Relaxed point defects in CdZnTe2 (I-42d)

Each is one defect in a periodic cell, named by the atoms that it adds and removes. Nearby atoms may have rearranged, and its site needn't be the most stable one. Unless it was free, the lattice is the bulk crystal's, which may come from another functional.

Ge in place of one Te atom (Cd12GeTe23Zn12, charge +2), relaxed in r2SCAN+rVV10:
48
Lattice="3.1607 -9.4821 -6.2378 3.1607 9.4821 -6.2378 9.4821 -3.1607 6.2378" pbc="T T T"
Cd 6.257 -3.343 -9.345
Zn 9.675 -0.556 -9.002
Te 4.838 1.487 -7.91
Te 4.769 -5.06 -7.689
Te 7.721 -1.528 -7.746
Zn 6.524 -6.607 -6.437
Cd 9.418 -3.237 -6.309
Cd 3.192 -3.235 -6.239
Zn 6.245 0.079 -6.214
Zn 6.14 6.383 -6.136
Zn 12.942 -0.34 -5.838
Te 4.854 -1.559 -4.721
Te 7.814 1.568 -4.743
Te 4.863 4.675 -4.67
Te 14.02 -4.809 -4.586
Te 7.551 -4.682 -4.627
Te 11.111 -1.671 -4.642
Ge 5.699 -7.036 -4.234
Cd 9.559 -6.148 -3.257
Cd 3.12 0.011 -3.193
Zn 6.412 3.143 -3.212
Cd 9.422 6.194 -3.19
Cd 3.44 -6.262 -3.112
Zn 12.636 -3.159 -3.054
Cd 9.483 0.046 -3.082
Zn 12.629 3.126 -3.095
Zn 6.25 -2.988 -3.027
Te 7.349 -7.699 -2.167
Te 10.924 -10.85 -1.662
Te 4.914 1.597 -1.72
Te 1.548 -1.677 -1.57
Te 11.091 -4.615 -1.503
Te 4.648 -4.328 -1.452
Te 7.954 -1.719 -1.532
Te 11.072 1.736 -1.527
Te 7.889 4.526 -1.534
Cd 12.163 6.018 -0.356
Cd 12.675 -0.055 -0.067
Cd 6.188 -6.169 -0.037
Zn 9.479 -3.189 0.015
Cd 6.386 -0.016 0.036
Zn 9.473 3.108 0.036
Te 8.072 -4.805 1.534
Te 4.58 -1.6 1.533
Te 10.896 -1.569 1.521
Te 10.966 -7.927 1.635
Te 8.056 1.568 1.61
Zn 9.545 -0.003 3.115

Ge in place of one Te atom (Cd12GeTe23Zn12, charge +4), relaxed in r2SCAN+rVV10:
48
Lattice="3.1607 -9.4821 -6.2378 3.1607 9.4821 -6.2378 9.4821 -3.1607 6.2378" pbc="T T T"
Ge 6.598 0.158 -9.671
Cd 6.383 -3.392 -9.407
Cd 5.948 3.681 -8.993
Zn 9.869 -0.355 -8.943
Te 4.84 1.357 -7.871
Te 4.687 -4.898 -7.797
Te 7.849 -1.493 -7.749
Zn 6.686 -5.935 -6.602
Cd 3.207 -3.049 -6.283
Cd 9.663 -3.385 -6.052
Zn 6.381 0.047 -6.077
Te 4.878 -1.518 -4.688
Te 11.228 -1.513 -4.727
Te 7.851 1.617 -4.677
Te 5.038 4.709 -4.734
Te 7.71 -4.729 -4.606
Te 14.132 -4.737 -4.595
Cd 9.554 -6.315 -3.175
Zn 12.517 -3.121 -3.163
Cd 3.181 0.094 -3.151
Zn 6.319 -3.016 -3.147
Cd 9.509 0.004 -3.098
Zn 6.422 3.135 -3.12
Te 11.181 1.771 -1.67
Te 11.044 -10.772 -1.635
Te 11.056 -4.557 -1.591
Te 1.656 -1.707 -1.622
Te 7.902 -1.673 -1.575
Te 4.819 1.744 -1.597
Te 8.001 4.649 -1.639
Te 7.935 -7.945 -1.549
Te 4.832 -4.48 -1.538
Cd 12.243 6.023 -0.521
Zn 9.446 3.021 -0.214
Zn 9.462 -3.129 -0.085
Zn 9.479 -9.428 -0.016
Cd 6.346 -6.249 0.027
Zn 3.192 -3.1 -0.013
Cd 6.425 0.09 0.012
Cd 12.55 0.171 0.125
Te 10.903 -7.796 1.443
Te 8.061 -4.635 1.523
Te 10.941 -1.6 1.474
Te 4.551 -1.438 1.475
Te 8.161 1.638 1.549
Zn 9.519 -6.197 3.004
Cd 6.323 -3.021 2.994
Zn 9.568 -0.029 3.016

Ge in place of one Te atom (Cd12GeTe23Zn12, charge +3, atomic moments summing to 0.5 μB), relaxed in r2SCAN+rVV10:
48
Lattice="3.1607 -9.4821 -6.2378 3.1607 9.4821 -6.2378 9.4821 -3.1607 6.2378" pbc="T T T"
Ge 6.455 0.16 -9.776
Cd 6.33 -3.328 -9.407
Cd 6.015 3.545 -9.083
Zn 9.865 -0.37 -9.018
Te 4.692 -4.906 -7.78
Te 7.881 -1.492 -7.788
Te 4.741 1.393 -7.828
Zn 6.694 -5.943 -6.589
Cd 3.211 -3.055 -6.261
Zn 6.372 0.039 -6.165
Cd 9.601 -3.257 -6.143
Te 4.904 -1.517 -4.687
Te 11.253 -1.517 -4.727
Te 7.814 1.607 -4.7
Te 4.983 4.739 -4.733
Te 14.046 -4.781 -4.647
Te 7.754 -4.717 -4.621
Cd 9.553 -6.328 -3.171
Zn 12.51 -3.166 -3.162
Zn 6.39 3.159 -3.163
Zn 6.322 -3.052 -3.144
Cd 9.506 0.008 -3.133
Cd 3.165 0.058 -3.146
Te 11.135 1.774 -1.656
Te 11.075 -10.817 -1.606
Te 7.933 -7.98 -1.568
Te 11.037 -4.573 -1.567
Te 4.818 -4.525 -1.564
Te 1.619 -1.664 -1.556
Te 7.914 -1.684 -1.587
Te 4.815 1.737 -1.61
Te 7.946 4.644 -1.636
Zn 9.446 3.085 -0.199
Zn 9.468 -3.117 -0.054
Zn 9.517 -9.419 -0.024
Cd 6.348 -6.279 0.019
Zn 3.184 -3.121 -0.036
Cd 6.433 0.084 -0.004
Cd 12.587 0.126 0.046
Te 10.904 -7.783 1.482
Te 8.075 -4.672 1.52
Te 10.944 -1.579 1.492
Te 4.622 -1.51 1.468
Te 8.157 1.636 1.542
Cd 6.367 -3.091 3.049
Zn 9.547 -0.023 3.039
Zn 9.51 -6.192 3.076
Cd 9.427 -3.122 6.095

Ge in place of one Te atom (Cd24GeTe47Zn24, charge -2), relaxed in r2SCAN+rVV10:
96
Lattice="-9.4821 -9.4821 -6.2378 9.4821 -9.4821 -6.2378 6.3214 -6.3214 12.4756" pbc="T T T"
Cd 0.202 -18.781 -12.267
Ge 1.817 -17.387 -10.919
Cd 0.205 -15.991 -9.566
Te 1.601 -20.374 -7.809
Te -4.745 -14.068 -7.79
Te 1.534 -14.072 -7.814
Cd 3.149 -15.804 -6.304
Zn -6.33 -12.607 -6.254
Zn 0.013 -12.648 -6.244
Zn 6.317 -12.639 -6.221
Cd 3.173 -9.484 -6.229
Te 4.896 -20.554 -4.682
Te 1.425 -17.389 -4.694
Te -1.417 -14.23 -4.675
Te 4.877 -14.243 -4.687
Te -4.916 -11.067 -4.656
Te 1.42 -11.05 -4.665
Te 7.752 -11.04 -4.729
Te -1.451 -7.907 -4.676
Te 4.908 -7.9 -4.681
Zn -6.453 -9.324 -3.261
Cd 3.161 -18.966 -3.132
Zn 0.012 -15.811 -3.126
Zn 6.312 -15.803 -3.115
Cd -3.172 -12.638 -3.146
Cd 3.165 -12.644 -3.125
Cd 9.47 -12.578 -3.132
Zn -0.012 -9.473 -3.113
Zn 6.364 -9.487 -3.126
Cd -3.222 -6.325 -3.113
Cd 3.175 -6.322 -3.125
Te -1.575 -17.227 -1.556
Te 4.744 -17.242 -1.551
Te 1.58 -14.377 -1.554
Te 7.907 -14.369 -1.579
Te -1.582 -10.913 -1.553
Te 4.74 -10.899 -1.568
Te -4.744 -8.098 -1.558
Te 1.576 -8.046 -1.554
Te 7.915 -8.032 -1.582
Te -1.6 -4.589 -1.57
Te 4.754 -23.579 -1.536
Zn 3.203 -22.119 -0.002
Cd 0.007 -18.969 0.01
Cd 6.305 -19.028 0.009
Zn -3.15 -15.795 0.014
Zn 3.16 -15.815 0.003
Zn 9.458 -15.811 -0.003
Cd -0.007 -12.647 0.016
Cd 6.33 -12.636 -0.015
Cd 12.613 -12.632 -0.006
Zn -3.169 -9.469 0.006
Zn 3.163 -9.482 -0.001
Zn 9.474 -9.483 -0.044
Cd -0.009 -6.298 0.004
Cd 6.337 -6.337 -0.019
Te 4.603 -14.227 1.545
Te 4.59 -20.571 1.608
Te 1.723 -17.372 1.574
Te 8.05 -17.406 1.554
Te -1.73 -14.224 1.582
Te 10.892 -14.239 1.561
Te 1.745 -11.061 1.563
Te 8.061 -11.059 1.557
Te -1.728 -7.896 1.568
Te 4.582 -7.895 1.565
Te 1.733 -4.722 1.56
Zn 3.163 -18.975 3.114
Zn 9.481 -19.003 3.133
Cd 6.32 -15.828 3.115
Cd 12.655 -15.793 3.14
Zn 3.163 -12.668 3.123
Zn 9.482 -12.643 3.12
Cd -0.016 -9.496 3.139
Cd 6.323 -9.483 3.118
Zn 3.154 -6.306 3.12
Cd -0.007 -15.811 3.189
Zn -3.184 -12.648 3.152
Te 4.729 -17.536 4.691
Te 11.056 -17.544 4.679
Te 7.895 -14.078 4.679
Te 1.579 -14.033 4.678
Te -1.57 -11.238 4.681
Te 4.734 -11.21 4.677
Te 11.065 -11.219 4.679
Te 1.582 -7.742 4.679
Te 4.745 -4.894 4.687
Cd 3.098 -15.808 6.233
Zn 6.299 -12.658 6.235
Cd 3.144 -9.487 6.275
Zn -0.149 -12.8 6.367
Te 1.4 -11.07 7.773
Te 7.74 -11.083 7.786
Te 4.906 -7.899 7.798
Zn 6.333 -9.488 9.366
Te 7.853 -8.057 10.93

Ge in place of one Te atom (Cd24GeTe47Zn24, atomic moments summing to 1.1 μB), loosely relaxed in r2SCAN+rVV10:
96
Lattice="-9.4821 -9.4821 -6.2378 9.4821 -9.4821 -6.2378 6.3214 -6.3214 12.4756" pbc="T T T"
Cd 0.09 -18.915 -12.234
Ge 1.893 -17.345 -10.979
Cd 0.076 -15.947 -9.424
Te 1.542 -20.434 -7.762
Te -4.749 -14.06 -7.792
Te 1.576 -14.115 -7.845
Cd -3.161 -15.798 -6.251
Zn -0.006 -12.679 -6.261
Cd 3.162 -15.807 -6.233
Zn 6.301 -12.651 -6.243
Zn -6.331 -12.621 -6.247
Cd 3.145 -9.471 -6.219
Te 4.892 -20.551 -4.663
Te 1.404 -17.38 -4.683
Te -1.452 -14.209 -4.678
Te 4.891 -14.231 -4.662
Te 1.412 -11.086 -4.692
Te -4.947 -10.997 -4.686
Te -1.426 -7.893 -4.69
Te 4.893 -7.898 -4.675
Te 7.722 -11.078 -4.645
Cd 3.14 -18.957 -3.123
Zn -0.015 -15.798 -3.121
Zn 6.306 -15.826 -3.095
Cd 9.463 -12.671 -3.116
Cd -3.198 -12.595 -3.137
Cd 3.147 -12.647 -3.118
Zn -6.501 -9.485 -3.139
Zn -0.02 -9.49 -3.14
Zn 6.293 -9.495 -3.096
Cd -3.18 -6.316 -3.138
Cd 3.162 -6.325 -3.118
Te -1.578 -17.228 -1.557
Te 1.56 -14.377 -1.557
Te -1.602 -10.896 -1.564
Te -4.813 -8.066 -1.618
Te 1.564 -8.065 -1.579
Te 7.906 -8.078 -1.569
Te -1.591 -4.586 -1.559
Te 4.814 -23.571 -1.485
Te 4.718 -17.238 -1.54
Te 7.903 -14.405 -1.545
Te 4.721 -10.918 -1.545
Zn 3.182 -22.13 -0.002
Cd 0.006 -18.962 0.007
Cd 6.326 -18.973 -0.001
Zn -3.131 -15.778 0.007
Zn 3.132 -15.802 0.008
Zn 9.518 -15.804 0.014
Cd 6.322 -12.658 -0.007
Cd -0.012 -12.632 0.001
Zn -3.206 -9.481 -0.014
Zn 3.131 -9.479 -0.006
Zn 9.457 -9.5 0.011
Cd -0.002 -6.333 0.001
Te -1.77 -7.896 1.538
Te 4.585 -7.902 1.538
Te 1.736 -4.736 1.544
Te 4.625 -20.586 1.576
Te 1.745 -17.399 1.579
Te 8.061 -17.372 1.557
Te -1.721 -14.216 1.578
Te 4.579 -14.227 1.556
Te 10.932 -14.232 1.601
Te 8.046 -11.079 1.574
Te 1.724 -11.048 1.556
Zn 3.181 -18.988 3.132
Zn 9.488 -18.968 3.11
Cd 0.021 -15.804 3.149
Cd 6.323 -15.797 3.121
Zn 9.476 -12.656 3.138
Zn 3.172 -12.625 3.104
Cd -0.021 -9.459 3.106
Cd 6.318 -9.473 3.113
Zn 3.181 -6.299 3.094
Cd 12.685 -15.805 3.167
Zn -3.141 -12.633 3.157
Te 1.588 -7.722 4.646
Te 4.743 -17.544 4.68
Te 11.047 -17.536 4.688
Te 7.885 -14.054 4.701
Te 1.585 -14.02 4.67
Te -1.55 -11.201 4.683
Te 4.743 -11.197 4.677
Te 11.068 -11.228 4.69
Te 4.754 -4.884 4.666
Cd 3.152 -15.78 6.208
Cd 3.173 -9.437 6.216
Zn -0.048 -12.689 6.325
Zn 6.321 -12.598 6.261
Cd 3.171 -3.183 6.254
Te 1.444 -11.024 7.767
Te 7.748 -11.029 7.831
Te 4.913 -7.877 7.794
Zn 6.313 -9.448 9.395
Te 7.877 -8 10.971

Ge in place of one Te atom (Cd24GeTe47Zn24, charge -1, atomic moments summing to 0.5 μB), relaxed in r2SCAN+rVV10:
96
Lattice="-9.4821 -9.4821 -6.2378 9.4821 -9.4821 -6.2378 6.3214 -6.3214 12.4756" pbc="T T T"
Cd 0.013 -18.638 -12.152
Ge 1.966 -17.382 -10.907
Cd 0.036 -16.112 -9.665
Te 1.517 -14.195 -7.937
Te 1.608 -20.386 -7.798
Te -4.773 -14.045 -7.787
Cd -3.168 -15.791 -6.254
Cd 3.15 -15.794 -6.296
Zn 0.037 -12.728 -6.314
Zn -6.343 -12.565 -6.248
Zn 6.342 -12.635 -6.228
Cd 3.163 -9.492 -6.234
Te 4.909 -20.548 -4.69
Te 1.423 -17.383 -4.706
Te -1.41 -14.233 -4.693
Te 4.889 -14.231 -4.697
Te -4.883 -11.055 -4.651
Te 1.409 -11.101 -4.72
Te 7.741 -11.037 -4.671
Te -1.432 -7.895 -4.688
Te 4.9 -7.896 -4.691
Zn -0.008 -9.493 -3.155
Zn -6.386 -9.374 -3.189
Cd 3.161 -18.961 -3.15
Zn 0.015 -15.804 -3.132
Zn 6.305 -15.81 -3.113
Cd 3.152 -12.652 -3.138
Cd -3.145 -12.647 -3.132
Cd 9.496 -12.609 -3.122
Zn 6.303 -9.494 -3.096
Cd -3.178 -6.312 -3.117
Cd 3.165 -6.316 -3.132
Te 4.726 -23.548 -1.56
Te -1.581 -17.211 -1.565
Te 4.739 -17.248 -1.553
Te 1.583 -14.383 -1.558
Te 7.908 -14.374 -1.581
Te -1.565 -10.912 -1.563
Te 4.712 -10.917 -1.558
Te -4.718 -8.074 -1.551
Te 1.566 -8.057 -1.582
Te 7.892 -8.059 -1.565
Te -1.574 -4.571 -1.563
Zn 3.145 -22.092 -0.036
Cd 6.329 -19 0.001
Zn -3.144 -15.779 0.014
Zn 3.151 -15.822 0.003
Zn 9.464 -15.81 -0.006
Cd 0.006 -12.644 0.01
Cd 6.327 -12.648 -0.017
Cd 12.627 -12.649 0.008
Zn -3.133 -9.473 0.004
Zn 3.134 -9.478 -0.007
Zn 9.476 -9.51 -0.025
Cd 0.002 -6.308 -0.003
Te 4.6 -14.235 1.544
Te 4.577 -7.897 1.547
Te 1.742 -4.717 1.546
Te 4.577 -20.566 1.564
Te 1.721 -17.387 1.579
Te 8.064 -17.403 1.56
Te -1.722 -14.218 1.58
Te 10.894 -14.238 1.569
Te 1.739 -11.054 1.568
Te 8.051 -11.07 1.558
Te -1.721 -7.891 1.57
Zn 3.159 -18.986 3.127
Zn 9.485 -19.026 3.116
Cd 6.329 -15.818 3.117
Cd 12.631 -15.829 3.133
Zn 9.464 -12.655 3.128
Zn -3.161 -12.629 3.135
Zn 3.189 -12.638 3.103
Cd 0.004 -9.474 3.141
Cd 6.324 -9.469 3.11
Zn 3.17 -6.297 3.106
Cd -0.002 -15.81 3.176
Te 4.75 -17.558 4.672
Te 11.044 -17.57 4.681
Te 7.889 -14.065 4.698
Te 1.609 -14.042 4.662
Te -1.554 -11.23 4.681
Te 4.752 -11.2 4.677
Te 11.036 -11.195 4.657
Te 1.598 -7.726 4.679
Te 4.749 -4.889 4.682
Cd 3.149 -15.814 6.219
Cd 9.469 -9.471 6.241
Zn -0.075 -12.768 6.305
Zn 6.323 -12.611 6.263
Cd 3.175 -9.464 6.254
Te 1.437 -11.067 7.758
Te 7.737 -11.015 7.838
Te 4.92 -7.886 7.809
Zn 6.358 -9.399 9.44
Te 7.821 -7.906 11.056

Ge in place of one Te atom (Cd24GeTe47Zn24, charge +1, atomic moments summing to 1.7 μB), relaxed in r2SCAN+rVV10:
96
Lattice="-9.4821 -9.4821 -6.2378 9.4821 -9.4821 -6.2378 6.3214 -6.3214 12.4756" pbc="T T T"
Cd 0.048 -18.896 -12.41
Ge 1.817 -17.39 -10.906
Cd 0.054 -15.871 -9.439
Te 1.563 -20.37 -7.816
Te -4.741 -14.071 -7.798
Te 1.576 -14.096 -7.832
Cd -3.148 -15.807 -6.252
Zn -0.008 -12.659 -6.252
Cd 3.157 -15.788 -6.227
Zn 6.342 -12.629 -6.237
Cd -3.135 -9.482 -6.232
Te 4.885 -20.536 -4.68
Te 1.419 -17.377 -4.68
Te -1.43 -14.225 -4.682
Te 4.91 -14.205 -4.682
Te 1.423 -11.079 -4.696
Te -4.922 -11.033 -4.687
Te 7.767 -11.034 -4.673
Te -1.416 -7.896 -4.674
Te 4.894 -7.9 -4.682
Cd 3.152 -18.954 -3.116
Zn -0.005 -15.801 -3.114
Zn 6.317 -15.797 -3.118
Cd 9.476 -12.66 -3.121
Cd -3.162 -12.644 -3.114
Cd 3.159 -12.642 -3.119
Zn -6.355 -9.456 -3.137
Zn 0.006 -9.489 -3.128
Zn 6.309 -9.48 -3.121
Cd -3.144 -6.314 -3.117
Cd 3.156 -6.326 -3.117
Te -1.583 -17.228 -1.558
Te 4.738 -17.22 -1.56
Te 1.581 -14.379 -1.562
Te -1.582 -10.901 -1.569
Te 4.741 -10.909 -1.556
Te 1.577 -8.067 -1.56
Te 7.926 -8.065 -1.595
Te -4.762 -8.037 -1.576
Te -1.573 -4.582 -1.553
Te 4.77 -23.532 -1.525
Te 7.901 -14.382 -1.549
Cd 6.313 -18.946 0.004
Zn 3.156 -15.802 0.002
Zn 9.492 -15.8 0.008
Cd -6.318 -12.641 -0.009
Cd -0.002 -12.647 -0.006
Cd 6.313 -12.644 0.007
Zn -3.174 -9.491 -0.015
Zn 3.157 -9.486 0
Zn 9.475 -9.477 0.006
Cd 0 -6.331 0
Zn 3.164 -3.169 0.002
Te 4.597 -7.91 1.547
Te 4.603 -20.561 1.56
Te 1.747 -17.397 1.56
Te 8.061 -17.375 1.562
Te -1.742 -14.228 1.556
Te 4.57 -14.224 1.573
Te 10.916 -14.21 1.567
Te 1.728 -11.068 1.566
Te 8.056 -11.063 1.558
Te -1.757 -7.91 1.558
Te 1.738 -4.748 1.561
Zn 3.167 -18.97 3.128
Zn 9.48 -18.955 3.127
Cd -0.001 -15.814 3.101
Cd 6.323 -15.793 3.123
Cd 12.656 -15.794 3.14
Zn -3.163 -12.641 3.104
Zn 3.151 -12.641 3.135
Zn 9.481 -12.636 3.125
Cd -0.003 -9.486 3.122
Cd 6.319 -9.486 3.126
Zn 3.166 -6.335 3.115
Te 4.744 -17.539 4.674
Te 11.067 -17.537 4.686
Te 1.562 -14.088 4.699
Te 7.898 -14.055 4.685
Te -1.598 -11.239 4.7
Te 4.735 -11.223 4.693
Te 11.064 -11.211 4.679
Te 1.579 -7.751 4.683
Te 4.733 -4.897 4.674
Cd 9.476 -15.8 6.236
Zn 12.634 -12.633 6.244
Cd 3.151 -9.494 6.248
Cd 9.478 -9.48 6.239
Zn 6.313 -6.327 6.234
Zn -0.037 -12.69 6.253
Zn 6.331 -12.629 6.255
Te 1.385 -11.097 7.812
Te 7.748 -11.041 7.821
Te 4.888 -7.898 7.806
Zn 6.321 -9.459 9.379
Te 7.901 -8.022 10.957
